Relaxed structures from a DFT study of interstitial Zn in ScAl7N8 (Cm)

They can include metastable forms and reference structures, such as a clean host or a free molecule. Learned potentials proposed many of the starting structures, and made any amorphous part.

A periodic cell (Al56N64Sc8Zn), relaxed in r2SCAN:
129
Lattice="-10.0372 -6.3218 -0.0035 10.0372 -6.3218 0.0035 0.0141 -6.3218 10.9645" pbc="T T T"
Sc -5.021 -9.48 0.002
Al 0.028 -9.477 0.023
N 1.989 -9.481 0.02
Sc 4.999 -9.485 0.011
Al -4.99 -6.325 0.026
N -3.049 -6.314 0.018
N 2.066 -6.32 0.005
Al 5.054 -6.318 0.029
N 7 -6.31 0.008
N -2.967 -3.152 0.001
Al 0.027 -3.155 0.025
N 1.982 -3.158 0.026
Al 2.553 -11.086 0.934
Al -2.479 -11.038 0.93
Al -7.462 -7.887 0.933
Al -2.485 -7.909 0.937
Al 2.553 -7.876 0.937
Al 7.568 -7.894 0.915
Al 2.57 -4.757 0.939
Al -2.473 -4.721 0.927
N -0.602 -10.962 0.971
N -0.608 -7.992 0.972
N -5.585 -7.81 0.988
N 4.434 -7.792 0.974
N -5.603 -4.846 0.991
N 4.449 -4.832 0.99
N -0.59 -4.651 0.971
N -0.587 -1.655 0.965
N -3.075 -11.066 2.748
Al -0.01 -11.051 2.726
N 1.883 -11.074 2.723
Al -9.928 -7.875 2.691
N -8.057 -7.9 2.727
Al -0.011 -7.895 2.726
N 1.872 -7.868 2.72
Al 5.031 -7.88 2.732
N 6.967 -7.876 2.733
Al 0.102 -4.743 2.704
N 1.987 -4.742 2.742
Al -4.989 -11.075 2.752
Al 4.988 -11.068 2.786
Al -5.001 -7.878 2.762
N -3.078 -7.871 2.759
N -3.048 -4.692 2.775
N -0.418 -3.141 3.436
N -0.623 -9.474 3.54
Al 2.44 -9.463 3.517
N 4.286 -9.411 3.516
Al 7.808 -9.375 3.486
N -5.681 -6.335 3.547
Al -2.445 -12.635 3.645
N -0.535 -12.648 3.643
Al 2.495 -12.645 3.635
Al -2.518 -9.474 3.641
Al 2.529 -6.325 3.63
N 4.412 -6.322 3.554
Al -7.468 -9.48 3.656
N -5.539 -9.484 3.657
Al -2.418 -6.32 3.663
N -0.514 -6.3 3.655
Zn 6.188 -10.426 4.86
N 7.695 -9.456 5.439
N -2.923 -12.661 5.479
Al 0.021 -12.653 5.488
N 1.929 -12.688 5.468
Sc 4.982 -12.551 5.509
Al 4.186 -9.623 5.528
N -7.98 -9.495 5.472
Al -4.995 -9.488 5.507
N -3.023 -9.492 5.494
Sc 0.031 -9.489 5.464
N 2.158 -9.513 5.466
Sc 9.961 -9.476 5.48
Sc 5.025 -6.392 5.492
N -2.871 -6.328 5.503
Al 0.068 -6.344 5.496
N 1.996 -6.332 5.478
Al 2.555 -14.263 6.415
Al -2.353 -14.193 6.436
Al -2.462 -11.08 6.419
Al -7.485 -11.046 6.413
N -5.588 -11.011 6.447
Al -2.452 -7.909 6.426
N -0.49 -14.082 6.516
Al 2.326 -11.188 6.536
N -0.554 -11.145 6.466
Al 7.775 -11.142 6.518
N -5.592 -8.004 6.462
N 4.349 -8.037 6.489
Al 2.483 -7.857 6.478
N -0.547 -7.839 6.465
N -0.423 -4.892 6.517
N 4.115 -11.112 6.675
N -3.079 -14.256 8.206
Al -4.983 -11.059 8.212
N -3.069 -11.057 8.231
N 6.957 -11.049 8.224
Al 5.049 -7.963 8.214
Al -4.986 -7.922 8.216
N -3.071 -7.916 8.233
Al 0.009 -7.887 8.247
Al 0.075 -14.199 8.252
N 1.976 -14.21 8.254
Al -9.931 -11.091 8.263
N -8.042 -11.086 8.256
Al -0.048 -11.086 8.274
N 1.825 -11.093 8.338
Al 5.021 -11.06 8.255
N 1.911 -7.892 8.269
N -0.661 -12.667 9.044
N -5.614 -9.496 9.026
N -0.632 -6.316 9.031
Al -2.424 -15.805 9.126
N -0.501 -15.81 9.139
Al 2.544 -15.805 9.13
Al -7.425 -12.654 9.144
N -5.514 -12.669 9.132
Al -2.532 -12.661 9.121
Al 7.522 -12.644 9.125
Al -2.458 -9.481 9.14
Al 2.492 -9.498 9.138
N 4.38 -9.492 9.051
N 4.51 -12.658 9.172
Al 2.595 -12.646 9.158
N -0.552 -9.473 9.156
Sc 0.016 -18.953 10.949
N -2.941 -15.796 10.946
N -7.948 -12.648 10.953
Sc 0.009 -12.645 10.954

A periodic cell (Al56N64Sc8Zn, charge -2), relaxed in r2SCAN:
129
Lattice="-10.0372 -6.3218 -0.0035 10.0372 -6.3218 0.0035 0.0141 -6.3218 10.9645" pbc="T T T"
Sc -5.015 -9.482 0.036
Al 0.038 -9.482 0.018
N 2.008 -9.482 0.026
Sc 4.996 -9.482 0.023
N -7.951 -6.312 0.024
N -3.038 -6.328 0.005
N 2.086 -6.331 0.029
N 6.999 -6.314 0.009
N -2.969 -3.16 0.004
Al 0.036 -3.16 0.04
Al -4.976 -6.317 0.054
Al 5.061 -6.325 0.058
N 1.989 -3.16 0.065
Al -2.475 -11.046 0.925
Al -2.475 -7.918 0.925
Al 7.578 -7.902 0.916
Al -2.459 -4.741 0.913
Al 2.58 -11.081 0.968
N -0.594 -10.963 0.97
N -0.594 -8.001 0.97
Al -7.45 -7.877 0.957
Al 2.58 -7.883 0.968
N -5.576 -7.802 1.018
N 4.458 -7.798 1.017
N -5.579 -4.844 1.012
Al 2.587 -4.765 0.961
N 4.462 -4.84 1.021
N -0.571 -4.671 0.951
N -0.571 -1.65 0.951
N -3.071 -11.081 2.737
Al 0.002 -11.06 2.726
N 1.888 -11.076 2.744
Al -9.906 -7.884 2.687
N -3.071 -7.884 2.738
Al 0.002 -7.904 2.727
N 1.887 -7.888 2.745
N 7.008 -7.911 2.722
Al 0.131 -4.76 2.69
N -3.03 -4.732 2.718
Al -4.986 -11.106 2.798
Al 5.068 -11.04 2.804
N -8.02 -7.885 2.753
Al -4.986 -7.859 2.798
Al 5.069 -7.925 2.805
N 2.017 -4.758 2.757
N -0.371 -3.16 3.384
N -0.629 -9.482 3.519
N 4.3 -9.483 3.498
Al 7.82 -9.483 3.464
Al -2.425 -12.655 3.636
N -0.518 -12.656 3.62
Al -2.522 -9.483 3.628
Al 2.476 -9.482 3.556
N 4.418 -6.354 3.608
N -5.62 -6.289 3.604
Al -2.426 -6.31 3.637
N -0.519 -6.308 3.621
Al 2.534 -12.626 3.673
Al -7.446 -9.482 3.674
N -5.515 -9.482 3.666
Al 2.534 -6.339 3.674
Zn 6.049 -9.477 5.297
N 7.902 -9.485 5.321
Al -0.025 -12.663 5.486
N 1.887 -12.69 5.47
N -2.818 -12.586 5.455
Sc 5.102 -12.351 5.538
N -7.921 -9.482 5.489
Al -4.981 -9.482 5.525
N -2.983 -9.482 5.492
Sc -0.022 -9.48 5.455
N 2.08 -9.482 5.506
Sc 9.98 -9.483 5.471
Sc 5.105 -6.613 5.538
N -2.823 -6.376 5.455
Al -0.023 -6.301 5.487
N 1.888 -6.275 5.471
Al 4.009 -9.485 5.834
Al -2.385 -14.199 6.349
Al 2.598 -14.23 6.405
Al -7.438 -11.055 6.402
Al -2.447 -11.064 6.416
Al 7.653 -11.086 6.354
N -5.538 -11.039 6.43
N -5.538 -7.924 6.429
Al -2.449 -7.899 6.415
N -0.5 -14.082 6.529
N -0.52 -11.13 6.492
N -0.524 -7.832 6.492
N -0.499 -4.882 6.53
Al 2.223 -11.207 6.564
Al 2.228 -7.757 6.563
N 4 -11.113 6.743
N 4.004 -7.854 6.741
N -3.106 -14.244 8.194
Al 0.077 -14.198 8.241
Al -9.96 -11.088 8.238
Al -4.982 -11.061 8.201
N -3.061 -11.054 8.23
N 6.93 -11.041 8.197
Al -4.983 -7.903 8.201
N -3.063 -7.91 8.23
N 1.989 -14.2 8.256
N -8.048 -11.085 8.253
Al -0.068 -11.082 8.305
Al 5.004 -11.04 8.27
Al -0.068 -7.882 8.304
Al 5.006 -7.925 8.27
N 1.793 -11.089 8.399
N 1.794 -7.875 8.397
N -5.602 -9.482 9.021
N -0.669 -6.29 9.05
Al -2.436 -15.804 9.093
N -0.499 -15.804 9.142
Al 2.554 -15.804 9.122
Al -2.538 -12.673 9.108
N -0.668 -12.675 9.05
Al 7.498 -12.613 9.111
Al -2.482 -9.482 9.149
N 4.364 -9.482 9.095
N 4.519 -12.654 9.198
Al -7.431 -12.642 9.17
N -5.518 -12.632 9.194
Al 2.606 -12.644 9.174
N -0.59 -9.482 9.185
Al 2.471 -9.482 9.171
N -2.934 -15.804 10.933
Sc 0.03 -12.66 10.946
Sc -10.008 -12.626 10.943

A periodic cell (Al56N64Sc8Zn, charge -1, atomic moments summing to 0.5 μB), relaxed in r2SCAN:
129
Lattice="-10.0372 -6.3218 -0.0035 10.0372 -6.3218 0.0035 0.0141 -6.3218 10.9645" pbc="T T T"
Sc -5.027 -9.482 0.025
Al 0.029 -9.483 0.018
N 1.998 -9.482 0.018
Sc 4.991 -9.482 0.01
N -7.96 -6.318 0.015
Al -4.985 -6.317 0.047
N -3.046 -6.325 0.01
N 2.077 -6.325 0.019
N 6.991 -6.318 0.014
N -2.975 -3.161 0.008
Al 0.025 -3.16 0.039
Al 5.052 -6.326 0.05
N 1.981 -3.16 0.055
Al -2.483 -11.048 0.929
Al -2.483 -7.917 0.929
Al 7.566 -7.907 0.93
Al -2.472 -4.736 0.927
Al 2.564 -11.082 0.952
N -0.605 -10.966 0.965
N -0.606 -8 0.965
Al -7.456 -7.881 0.951
Al 2.564 -7.882 0.952
N -5.581 -7.801 1.013
N 4.445 -7.804 1.011
N -5.592 -4.838 1.008
Al 2.581 -4.762 0.954
N 4.456 -4.841 1.015
N -0.584 -4.665 0.966
N -0.584 -1.656 0.966
N -3.073 -11.087 2.748
Al -0.017 -11.066 2.721
N 1.87 -11.087 2.728
Al -9.914 -7.889 2.696
N -3.073 -7.879 2.748
Al -0.017 -7.899 2.721
N 1.869 -7.879 2.728
N 6.984 -7.923 2.749
Al 0.123 -4.754 2.699
N -3.053 -4.721 2.746
Al -4.987 -11.102 2.786
Al 5.04 -11.036 2.793
N -8.027 -7.89 2.75
Al -4.987 -7.863 2.787
Al 5.04 -7.929 2.792
N 2.01 -4.754 2.753
N -0.388 -3.161 3.414
N -0.631 -9.483 3.519
Al 2.419 -9.483 3.526
N 4.252 -9.482 3.538
Al 7.808 -9.483 3.499
Al -2.433 -12.661 3.647
N -0.526 -12.66 3.632
Al -2.525 -9.483 3.63
N 4.414 -6.353 3.598
N -5.623 -6.291 3.595
Al -2.433 -6.304 3.647
N -0.526 -6.305 3.632
Al 2.529 -12.627 3.659
Al -7.44 -9.483 3.663
N -5.515 -9.483 3.662
Al 2.529 -6.338 3.658
Zn 6.098 -9.486 5.363
N 7.915 -9.483 5.398
Al 0.012 -12.651 5.483
N 1.917 -12.679 5.466
N -2.845 -12.622 5.477
Sc 5.081 -12.419 5.532
N -7.905 -9.483 5.484
Al -4.979 -9.483 5.515
N -2.99 -9.483 5.494
Sc -0.038 -9.483 5.456
N 2.065 -9.483 5.486
Sc 10.02 -9.482 5.478
Sc 5.081 -6.546 5.532
N -2.845 -6.343 5.478
Al 0.012 -6.314 5.483
N 1.917 -6.287 5.465
Al 4.004 -9.483 5.661
Al -2.303 -14.171 6.411
Al 2.593 -14.231 6.408
Al -7.444 -11.057 6.405
Al -2.454 -11.07 6.42
Al 7.736 -11.116 6.415
N -5.541 -11.034 6.428
N -5.541 -7.931 6.428
Al -2.454 -7.895 6.42
N -0.445 -14.075 6.527
Al 2.269 -11.189 6.546
N -0.537 -11.138 6.483
N -0.537 -7.827 6.482
Al 2.269 -7.777 6.545
N -0.444 -4.89 6.527
N 4.058 -11.074 6.672
N 4.058 -7.891 6.671
N -3.098 -14.247 8.187
Al -4.982 -11.062 8.205
N -3.065 -11.056 8.232
Al 5.002 -11.033 8.248
N 6.939 -11.041 8.191
Al -4.982 -7.904 8.205
N -3.066 -7.91 8.231
Al 5.002 -7.933 8.248
Al 0.096 -14.195 8.255
N 2 -14.201 8.255
Al -9.941 -11.092 8.251
N -8.037 -11.086 8.251
Al -0.057 -11.082 8.29
Al -0.056 -7.883 8.289
N 1.814 -11.089 8.366
N 1.815 -7.876 8.365
N -0.664 -12.671 9.047
N -5.604 -9.483 9.011
N -0.664 -6.295 9.047
Al -2.432 -15.805 9.103
N -0.498 -15.805 9.136
Al 2.555 -15.805 9.121
Al -2.537 -12.666 9.116
Al 7.5 -12.622 9.12
N 4.364 -9.483 9.078
Al -7.434 -12.646 9.167
N -5.52 -12.643 9.176
Al 2.604 -12.642 9.171
N 4.517 -12.645 9.18
Al -2.48 -9.483 9.15
N -0.584 -9.482 9.178
Al 2.47 -9.483 9.161
N -2.945 -15.805 10.935
Sc -10.019 -12.635 10.948
Sc 0.018 -12.653 10.952

A periodic cell (Al56N64Sc8Zn, charge +1, atomic moments summing to 0.7 μB), relaxed in r2SCAN:
129
Lattice="-10.0372 -6.3218 -0.0035 10.0372 -6.3218 0.0035 0.0141 -6.3218 10.9645" pbc="T T T"
Al 0.012 -9.478 0.031
N 1.971 -9.481 0.025
Sc 4.99 -9.481 0.002
N -7.986 -6.332 -0.001
Al -5.003 -6.334 0.019
N -3.06 -6.314 0.027
Sc -0.023 -6.322 -0.001
N 2.051 -6.323 0.014
Al 5.036 -6.324 0.041
N 6.981 -6.312 0.018
N -2.978 -3.154 0.007
Al 0.013 -3.161 0.034
N 1.968 -3.166 0.029
Sc 5.001 -3.168 0.006
Al 2.523 -11.088 0.926
Al -2.488 -11.04 0.941
Al -7.48 -7.893 0.936
Al -2.492 -7.914 0.943
Al 2.538 -7.881 0.941
Al 7.558 -7.895 0.92
Al 2.557 -4.759 0.947
Al -2.484 -4.721 0.931
N -0.607 -10.965 0.985
N -0.612 -7.993 0.987
N -5.6 -7.816 0.987
N 4.422 -7.81 1.001
N -5.632 -4.846 0.966
N 4.435 -4.839 1.002
N -0.607 -4.653 0.989
N -0.6 -1.663 0.976
Al -0.01 -11.051 2.738
N 1.896 -11.071 2.736
Al -9.944 -7.883 2.701
N -8.071 -7.909 2.735
Al -0.007 -7.905 2.738
N 1.893 -7.891 2.741
N 6.964 -7.873 2.742
Al -5.078 -4.801 2.713
Al 0.085 -4.745 2.719
Al -4.998 -11.082 2.761
N -3.084 -11.069 2.759
Al -5.009 -7.902 2.754
N -3.09 -7.876 2.765
Al 5.043 -7.877 2.75
N -3.088 -4.697 2.793
N 1.969 -4.749 2.751
Al 2.46 -9.479 3.54
Al 7.781 -9.37 3.501
N -5.687 -6.35 3.541
N -0.451 -3.145 3.463
Al 2.481 -12.657 3.638
Al -2.523 -9.478 3.649
N -0.624 -9.477 3.559
N 4.369 -9.462 3.612
Al 2.518 -6.325 3.644
N 4.4 -6.332 3.569
Al -2.443 -12.63 3.656
N -0.53 -12.649 3.654
Al -7.483 -9.488 3.662
N -5.555 -9.491 3.669
Al -2.43 -6.333 3.663
N -0.53 -6.307 3.662
Zn 6.114 -10.47 4.774
N -2.933 -12.652 5.485
Al 0.017 -12.651 5.501
N 1.947 -12.683 5.486
Sc 4.948 -12.64 5.505
N -8.012 -9.494 5.478
Al -5.005 -9.497 5.513
N -3.037 -9.484 5.5
Sc 0.028 -9.483 5.481
N 2.17 -9.493 5.487
N 7.56 -9.471 5.458
Sc 9.947 -9.484 5.49
Sc 5.025 -6.36 5.501
N -2.931 -6.301 5.503
Al 0.045 -6.333 5.503
N 1.969 -6.312 5.487
Al 4.13 -9.516 5.569
Al 2.522 -14.274 6.435
Al -2.39 -14.186 6.445
Al -2.468 -11.073 6.429
Al -7.504 -11.039 6.424
Al -2.474 -7.901 6.434
N -0.522 -14.095 6.51
Al 2.383 -11.182 6.525
N -0.565 -11.142 6.469
Al 7.737 -11.127 6.528
N -5.61 -10.999 6.458
N -5.624 -8.021 6.478
N 4.326 -7.979 6.518
N -0.574 -7.828 6.467
Al 2.451 -7.809 6.505
N -0.465 -4.885 6.522
N 4.225 -11.053 6.597
N -3.092 -14.25 8.219
Al -4.998 -11.054 8.222
N -3.085 -11.054 8.236
N 6.946 -11.045 8.237
Al -5 -7.927 8.23
N -3.088 -7.914 8.24
Al 5.039 -7.943 8.237
Al 0.05 -14.202 8.257
N 1.951 -14.212 8.261
Al -9.957 -11.09 8.27
N -8.065 -11.085 8.259
Al -0.033 -11.087 8.268
N 1.858 -11.094 8.311
Al 5.028 -11.053 8.261
Al -0.015 -7.886 8.256
N 1.888 -7.886 8.283
N -0.661 -12.659 9.045
N -5.639 -9.492 9.031
N 4.369 -9.49 9.042
N -0.65 -6.317 9.038
Al -2.435 -15.802 9.139
N -0.517 -15.809 9.148
Al 2.519 -15.806 9.136
N -5.536 -12.66 9.141
Al -2.537 -12.653 9.126
Al 7.508 -12.642 9.136
Al -2.464 -9.484 9.144
Al 2.482 -9.492 9.144
Al 2.579 -12.654 9.168
N 4.496 -12.654 9.167
Al -7.448 -12.648 9.157
N -0.555 -9.481 9.159
N -2.955 -15.798 10.957
Sc 10.03 -12.637 10.962

A periodic cell (Al28N32Sc4Zn, charge +2), relaxed in r2SCAN:
65
Lattice="-5.0116 6.3218 5.4805 5.0116 6.3218 -5.4805 -5.0257 6.3218 -5.484" pbc="T T T"
Al 0.043 11.026 -8.145
N -0.649 9.462 -7.383
Al -2.545 15.781 -7.35
Al -2.53 9.495 -7.301
Al -2.471 12.643 -7.308
N -0.556 12.631 -7.295
N -2.908 6.338 -5.477
Sc 4.919 6.315 -5.469
Sc -0.001 9.448 -5.463
N -3.115 9.542 -5.473
N 2.079 9.451 -5.485
N -2.996 12.64 -5.49
Al 0.003 12.605 -5.45
Al -4.963 15.76 -5.457
N -3.026 15.755 -5.484
Al -1.014 6.445 -5.401
Al -2.502 11.095 -4.551
Al 2.619 7.925 -4.527
N -5.52 8.032 -4.476
N -5.649 10.985 -4.535
N -0.624 11.121 -4.497
Al -2.508 14.168 -4.537
N -5.636 14.312 -4.487
N -0.791 7.914 -4.42
Al -2.688 8.045 -4.443
N -5.455 17.233 -4.445
Al 0.037 4.775 -2.767
N 1.915 7.878 -2.757
Al -5.075 11.004 -2.813
Al 0.034 11.034 -2.761
N -3.077 4.72 -2.684
N 1.948 4.755 -2.728
Al -5.018 7.909 -2.693
Al -0.002 7.883 -2.74
N -3.117 11.093 -2.664
Al -5.005 14.238 -2.723
N -3.087 14.228 -2.723
N -3.136 7.944 -2.639
N -0.644 6.315 -1.971
N -0.469 12.64 -1.989
N -0.528 3.168 -1.87
N -5.677 9.483 -1.932
Al -7.617 12.628 -1.941
Al -2.307 12.713 -1.93
Al -2.436 3.15 -1.822
Al -2.522 6.328 -1.831
Al -2.441 9.488 -1.789
N -0.533 9.479 -1.796
N -5.618 12.616 -1.796
Zn -4.078 11.648 -0.584
Al -0.006 3.193 -0.017
N -3.058 6.33 0.018
Sc -0.037 6.33 -0.028
Sc -5.152 9.367 0.023
N -3.023 9.574 0.022
N -2.542 12.617 0
Al -2.49 4.72 0.907
Al -2.487 7.931 0.93
N -5.644 11.166 0.923
N -5.648 7.736 1.013
Al -7.625 10.979 0.986
Al -2.28 11.004 1.049
N -3.089 4.712 2.717
Al -4.953 7.912 2.726
N -3.07 7.922 2.734

A periodic cell (Al56N64Sc8Zn), relaxed in r2SCAN:
129
Lattice="-10.0372 -6.3218 -0.0035 10.0372 -6.3218 0.0035 0.0141 -6.3218 10.9645" pbc="T T T"
Sc 0.003 -12.574 0.01
Sc 4.937 -9.487 0.003
Al -0.796 -9.34 0.021
Sc -0.068 -6.401 0.026
N -7.946 -6.303 0
Al -5 -6.313 0.011
N 2.133 -6.33 0.028
Al 5.087 -6.297 0.023
N 7.015 -6.307 0.004
Al 0.019 -3.152 0.032
N 1.989 -3.155 0.018
Al -7.484 -7.886 0.939
Al 7.567 -7.917 0.941
Al -2.471 -4.698 0.94
Al 2.557 -4.74 0.95
Al -2.527 -11.097 0.992
Al 2.657 -11.09 0.961
N -0.661 -10.921 1.001
N -5.579 -7.82 0.986
Al -2.685 -7.788 1.05
N 4.599 -7.748 1.046
N -5.513 -4.881 1.034
N 4.46 -4.806 0.987
N -0.58 -4.631 0.992
N -0.573 -1.631 0.972
Al 2.764 -7.825 1.058
N -0.894 -7.861 1.187
Al 0.029 -11 2.731
N 1.937 -11.031 2.733
Al -10.006 -7.905 2.734
Al 0.029 -4.72 2.744
Al -5.012 -11.077 2.765
N -3.107 -11.071 2.783
N -8.092 -7.909 2.75
Al -5.066 -7.879 2.791
Al 0.001 -7.904 2.773
N 1.938 -7.916 2.753
Al 5.126 -7.873 2.795
N 7.014 -7.878 2.785
Al -4.949 -4.765 2.773
N -3.048 -4.753 2.776
N 1.944 -4.728 2.758
N -3.193 -7.873 2.851
Al 2.483 -12.627 3.645
N -0.641 -9.471 3.568
N -5.681 -6.3 3.563
Al 2.502 -6.32 3.65
N 4.386 -6.325 3.557
N -0.599 -3.147 3.554
Al -2.409 -12.63 3.667
N -0.498 -12.615 3.654
Al -7.479 -9.483 3.66
N -5.573 -9.491 3.675
Al -2.528 -9.467 3.656
Al 2.592 -9.483 3.654
N 4.514 -9.476 3.665
Al 7.56 -9.48 3.656
Al -2.429 -6.319 3.676
N -0.513 -6.308 3.691
Sc -0.009 -15.802 5.498
N 1.98 -12.651 5.507
N -2.933 -12.637 5.476
Al 0.039 -12.639 5.514
N -7.974 -9.491 5.486
Al -4.981 -9.487 5.51
N -3.027 -9.485 5.509
Sc 0.007 -9.483 5.487
N 2.073 -9.491 5.472
Al 5.057 -9.488 5.513
N 7.017 -9.484 5.509
Sc -5.015 -6.32 5.475
N -2.943 -6.323 5.488
Al 0.044 -6.326 5.513
N 1.991 -6.333 5.496
Sc 5.032 -6.333 5.476
Al -2.455 -14.2 6.419
Al 2.558 -14.245 6.416
Al -7.478 -11.07 6.399
Al -2.434 -11.077 6.421
Al 2.542 -11.056 6.425
Al 7.581 -11.089 6.425
Al -2.44 -7.885 6.423
Al 2.549 -7.926 6.42
N -0.574 -14.118 6.479
N -0.557 -11.152 6.473
N -5.597 -10.987 6.451
N 4.419 -10.972 6.462
N -5.597 -7.992 6.456
N 4.425 -8.003 6.459
N -0.561 -7.81 6.475
N -0.575 -4.851 6.457
N -3.129 -14.212 8.206
N -8.081 -11.091 8.217
Al -4.903 -11.088 8.181
N -3.032 -11.063 8.215
Al 0.026 -11.086 8.247
N 1.949 -11.093 8.248
Al 5.018 -11.07 8.215
N 6.899 -11.1 8.206
Al -4.91 -7.902 8.191
N -3.025 -7.903 8.227
Al 0.038 -7.891 8.24
N 1.953 -7.899 8.237
Al 5.017 -7.914 8.215
Al 0.019 -4.764 8.215
N 1.984 -14.271 8.263
Al -0.027 -14.222 8.275
N -5.435 -9.504 8.925
N -0.732 -15.88 8.991
Al 2.79 -15.917 8.982
Al -2.573 -15.826 9.002
N -0.661 -12.626 9.027
N 4.405 -9.492 9.03
N -0.598 -6.322 9.037
Al -7.454 -12.654 9.132
N 4.516 -12.664 9.146
N -5.543 -12.639 9.129
Al -2.52 -12.641 9.117
Al 2.613 -12.64 9.149
Al 7.556 -12.642 9.118
Al -2.44 -9.485 9.145
N -0.511 -9.482 9.146
Al 2.51 -9.491 9.131
Zn 1.211 -14.785 10.333
N -2.851 -15.773 10.947
N 2.678 -15.818 10.938
Sc -4.978 -15.799 10.951
N -3.072 -12.6 10.956
N -2.952 -9.468 10.961

A periodic cell (Al28N32Sc4Zn), relaxed in r2SCAN:
65
Lattice="-5.0116 6.3218 5.4805 5.0116 6.3218 -5.4805 -5.0257 6.3218 -5.484" pbc="T T T"
Al 0.074 11.048 -8.299
N -0.452 9.454 -7.576
Al -2.275 9.387 -7.52
N -0.551 12.582 -7.351
Al -2.455 12.577 -7.304
Al -2.547 15.771 -7.279
Zn -4.215 9.826 -6.088
N -2.386 9.383 -5.598
N -2.961 6.336 -5.471
Sc -0.108 9.418 -5.543
N -2.906 12.566 -5.48
Al -0.037 12.632 -5.53
Al -4.995 15.758 -5.468
Al 0.04 6.284 -5.446
N 2.147 9.491 -5.442
Sc -5.035 12.397 -5.435
N -3.049 15.764 -5.443
Al -2.371 11.024 -4.557
N -5.574 14.233 -4.57
Al -2.488 14.157 -4.558
N -5.591 17.303 -4.567
Al -2.334 7.822 -4.535
Al 2.349 7.773 -4.462
N -0.422 11.133 -4.463
N -0.442 7.747 -4.423
N -5.813 7.938 -4.371
N -6.122 11.299 -4.093
N -3.061 4.722 -2.762
Al -0.003 4.731 -2.806
N -3.091 7.885 -2.778
N -3.103 11.014 -2.77
Al -4.948 14.168 -2.814
N -3.078 14.173 -2.752
N 1.954 4.679 -2.747
Al -5.005 7.882 -2.711
Al 0.011 7.832 -2.636
N 1.894 7.837 -2.634
Al -0.057 11.029 -2.627
Al -5.037 11.083 -2.631
N -0.572 3.075 -2.122
Al -2.451 3.121 -1.917
N -0.647 6.248 -1.904
Al -2.523 6.29 -1.854
N -5.652 9.458 -1.919
Al -2.529 12.615 -1.857
N -0.667 12.632 -1.926
Al -2.488 9.437 -1.838
N -0.597 9.423 -1.804
Al -7.45 12.612 -1.818
N -5.532 12.687 -1.748
N -3.153 6.366 -0.062
Sc -0.021 0.083 0
Sc -5.034 9.439 0.03
N -2.959 9.447 -0.011
N -3.057 12.57 -0.006
Al -1.008 3.356 0.597
N -5.637 7.741 0.923
Al -2.431 7.854 0.873
Al -2.446 11.006 0.901
Al -7.498 11.059 0.91
N -5.626 11.147 0.933
Al -2.908 4.9 1.09
Al -4.982 7.802 2.653
N -3.041 7.821 2.689
N -3.23 4.719 2.947
